LaPdIn4Ga2 (P4/mmm)

The starting structure is a guess, made by putting other elements into another crystal's structure, and relaxing or resizing it with learned potentials.

Method
We optimised the atoms and lattice with plane-wave r2SCAN in VASP, keeping the symmetry. For comparison we relaxed it with PBEsol (GPAW) and the machine-learned potential SevenNet-0.

Computing times, on virtual CPUs of a shared Intel Xeon server
Method | k-points | One run
r2SCAN (VASP) | 9×9×5 | not given
r2SCAN (GPAW) | 9×9×5 | 2.4 min on 8 CPUs
PBEsol (GPAW) | 9×9×5 | 2 min on 4 CPUs
SCAN+rVV10 (VASP) | 9×9×5 | not given
LAK (VASP) | 9×9×5 | not given
SevenNet-0 | n/a | under 1 s on 1 CPU
One run is the wall time to compute the 8-atom cell from scratch, at fixed geometry with those k-points, plus any analysis of its bands, orbitals and charges, which differs between methods.

The density of states is a broadened average over interpolated bands, and can be 20% or more from the value at the Fermi level itself.

Properties
Property | r2SCAN | PBEsol | SevenNet-0
Formation energy (eV/atom) | −0.538 | −0.475 | −0.449
Volume per atom (Å³) | 22.80 | 22.15 | 23.59
Bulk modulus (GPa) | n/a | n/a | 62
Density of states at E_F (states/eV per atom) | 0.28 | 0.29 | n/a

It has no band gap in r2SCAN.

Stability
At 0 K, SevenNet-0 finds no imaginary vibration in a supercell of 32 atoms.

Structure
data_LaPdIn4Ga2
_symmetry_space_group_name_H-M 'P4/mmm'
_symmetry_Int_Tables_number 123
_cell_length_a 4.588
_cell_length_b 4.588
_cell_length_c 8.665
_cell_angle_alpha 90
_cell_angle_beta 90
_cell_angle_gamma 90
loop_
_atom_site_label
_atom_site_fract_x
_atom_site_fract_y
_atom_site_fract_z
Ga1 0.5 0.5 0.1381
Pd1 0 0 0.5
In1 0 0.5 0.3227
La1 0 0 0